Relaxed structures: P63/mmc Ti3Al(0001) on R-3m Bi(0001)

4 cells of Ti3Al(0001) on 7 of Bi(0001), with [2-1-10] along [41-50]; the film is strained by +4.2% and +4.2% in the plane and −2.3% along its normal. The learned potential PET-MAD placed the film on the substrate, for up to three pairs of terminations. DFT then relaxed up to 6 Å on each side of the interface, with the rest of the substrate held and the rest of the film rigid, and the same atoms of each slab alone.

The interface (20 Al, 42 Bi and 60 Ti atoms), relaxed in r2SCAN+rVV10:
122
Lattice="-2.2618 11.7529 0 -9.0474 -7.8353 0 0 0 34.56" pbc="T T F"
Bi -9.053 -5.219 6.638
Bi -6.792 -1.302 6.638
Bi -2.268 -1.302 6.638
Bi -9.053 2.616 6.638
Bi -4.53 2.616 6.638
Bi -6.791 6.534 6.638
Bi -2.268 6.534 6.638
Bi -6.793 -3.911 8.238
Bi -9.055 0.007 8.238
Bi -4.531 0.007 8.238
Bi -0.007 0.007 8.238
Bi -6.793 3.925 8.238
Bi -2.269 3.925 8.238
Bi -4.531 7.842 8.238
Bi -9.05 -2.613 10.785
Bi -4.527 -2.613 10.785
Bi -6.788 1.305 10.785
Bi -2.265 1.305 10.785
Bi -9.05 5.223 10.785
Bi -4.527 5.223 10.785
Bi -2.265 9.14 10.785
Bi -9.047 -5.213 12.424
Bi -2.292 -1.302 12.443
Bi -9.059 2.58 12.417
Bi -4.489 2.62 12.404
Bi -6.808 6.513 12.397
Bi -2.27 6.549 12.41
Bi -6.781 -1.302 12.462
Bi -6.787 -3.944 14.627
Bi -4.418 0.011 14.648
Bi -6.733 3.62 14.623
Bi -2.161 4.045 14.643
Bi -4.801 7.822 14.738
Bi -9.212 -0.002 14.831
Bi -4.591 5.096 16.29
Bi -8.973 -2.668 16.439
Bi -4.656 -2.5 16.438
Bi -11.019 4.162 16.424
Bi -6.827 1.133 16.456
Bi -2.571 1.653 16.542
Bi -8.178 5.524 16.539
Bi -2.553 8.859 16.508
Ti -6.514 3.576 18.785
Ti -4.617 8.377 18.832
Al -7.581 -4.381 18.917
Al -3.034 -0.5 18.933
Al -8.732 1.544 18.916
Ti -1.368 4.315 18.925
Ti -8.018 -1.428 18.96
Ti -5.877 0.46 19.032
Ti -0.855 1.519 18.961
Ti -3.624 2.497 19.036
Ti -9.303 4.468 18.963
Al -4.13 5.451 19.008
Ti -7.011 6.43 18.953
Ti -1.887 7.372 18.966
Ti -2.482 10.279 18.986
Ti -5.326 -2.36 19.136
Ti -8.159 -5.971 21.127
Ti -5.932 -4.099 21.138
Ti -8.698 -3.066 21.101
Ti -3.521 -2.107 21.131
Ti -9.225 -0.083 21.093
Ti -1.377 -0.123 21.133
Ti -4.148 0.778 21.136
Ti -7.012 1.906 21.088
Ti -9.808 2.79 21.137
Ti -4.811 3.828 21.105
Al -7.561 4.768 21.125
Ti -2.478 5.705 21.122
Ti -5.283 6.755 21.101
Al -3.049 8.658 21.143
Al -6.471 -1.085 21.214
Al -1.915 2.814 21.172
Al -7.573 -4.375 23.395
Ti -5.341 -2.386 23.395
Ti -8.099 -1.426 23.395
Al -3.05 -0.458 23.395
Ti -5.885 0.485 23.395
Al -8.704 1.501 23.395
Ti -0.817 1.531 23.395
Ti -3.575 2.492 23.395
Ti -6.472 3.49 23.395
Ti -1.361 4.402 23.395
Ti -9.23 4.451 23.395
Al -4.181 5.419 23.395
Ti -7.016 6.361 23.395
Ti -1.948 7.408 23.395
Ti -4.706 8.369 23.395
Ti -2.492 10.279 23.395
Al -6.443 -1.109 25.612
Al -1.919 2.809 25.612
Al -7.574 4.767 25.612
Al -3.05 8.685 25.612
Ti -8.129 -5.98 25.689
Ti -5.904 -4.056 25.689
Ti -8.683 -3.089 25.685
Ti -3.606 -2.062 25.689
Ti -9.26 -0.103 25.689
Ti -1.381 -0.138 25.689
Ti -4.16 0.828 25.685
Ti -7.035 1.821 25.689
Ti -9.814 2.787 25.685
Ti -4.737 3.814 25.689
Ti -2.512 5.738 25.689
Ti -5.291 6.705 25.685
Ti -5.401 -2.318 27.837
Ti -8.022 -1.419 27.831
Ti -5.924 0.396 27.835
Ti -0.878 1.599 27.837
Ti -3.498 2.499 27.831
Ti -6.532 3.558 27.837
Ti -1.401 4.314 27.835
Ti -9.153 4.458 27.831
Ti -7.055 6.272 27.835
Ti -2.009 7.476 27.837
Ti -4.629 8.376 27.831
Ti -2.531 10.19 27.835
Al -7.58 -4.376 27.946
Al -3.056 -0.459 27.946
Al -8.711 1.5 27.946
Al -4.187 5.418 27.946

The strained slab of P63/mmc Ti3Al(0001) alone (20 Al and 60 Ti atoms), relaxed in r2SCAN+rVV10:
80
Lattice="-2.2618 11.7529 0 -9.0474 -7.8353 0 0 0 22.4" pbc="T T F"
Al -7.59 -4.384 6.644
Al -3.066 -0.466 6.644
Al -8.721 1.493 6.644
Al -4.197 5.41 6.644
Ti -5.422 -2.32 6.817
Ti -8.017 -1.423 6.818
Ti -5.935 0.39 6.82
Ti -0.898 1.598 6.817
Ti -3.493 2.495 6.818
Ti -6.553 3.557 6.817
Ti -1.411 4.308 6.82
Ti -9.148 4.454 6.818
Ti -7.066 6.267 6.82
Ti -2.029 7.474 6.817
Ti -4.624 8.371 6.818
Ti -2.542 10.185 6.82
Ti -8.147 -5.992 8.888
Ti -5.92 -4.059 8.89
Ti -8.699 -3.095 8.891
Ti -3.624 -2.074 8.888
Ti -9.278 -0.116 8.888
Ti -1.396 -0.141 8.89
Ti -4.175 0.823 8.891
Ti -7.051 1.817 8.89
Ti -9.83 2.781 8.891
Ti -4.755 3.802 8.888
Ti -2.527 5.735 8.89
Ti -5.306 6.699 8.891
Al -6.458 -1.117 9.012
Al -1.934 2.801 9.012
Al -7.589 4.76 9.012
Al -3.065 8.677 9.012
Al -7.59 -4.385 11.199
Ti -5.357 -2.396 11.199
Ti -8.115 -1.435 11.198
Al -3.066 -0.467 11.199
Ti -5.901 0.475 11.198
Al -8.72 1.492 11.199
Ti -0.834 1.522 11.199
Ti -3.592 2.483 11.198
Ti -6.488 3.481 11.199
Ti -9.246 4.442 11.198
Ti -1.378 4.393 11.198
Al -4.197 5.409 11.199
Ti -7.032 6.352 11.198
Ti -1.965 7.398 11.199
Ti -4.723 8.359 11.198
Ti -2.508 10.269 11.198
Al -6.459 -1.118 13.416
Al -1.935 2.799 13.416
Al -7.59 4.758 13.416
Al -3.066 8.676 13.416
Ti -8.146 -5.989 13.492
Ti -5.921 -4.065 13.492
Ti -8.7 -3.099 13.488
Ti -3.622 -2.072 13.492
Ti -9.277 -0.113 13.492
Ti -1.397 -0.148 13.492
Ti -4.176 0.819 13.488
Ti -7.052 1.811 13.492
Ti -9.831 2.777 13.488
Ti -4.753 3.805 13.492
Ti -2.528 5.729 13.492
Ti -5.307 6.695 13.488
Ti -5.418 -2.328 15.64
Ti -8.038 -1.428 15.634
Ti -5.94 0.387 15.638
Ti -0.894 1.59 15.64
Ti -3.514 2.49 15.634
Ti -6.549 3.549 15.64
Ti -1.417 4.304 15.638
Ti -9.169 4.448 15.634
Ti -7.071 6.263 15.638
Ti -2.025 7.466 15.64
Ti -4.645 8.366 15.634
Ti -2.548 10.181 15.638
Al -7.596 -4.386 15.749
Al -3.072 -0.468 15.749
Al -8.727 1.491 15.749
Al -4.203 5.408 15.749
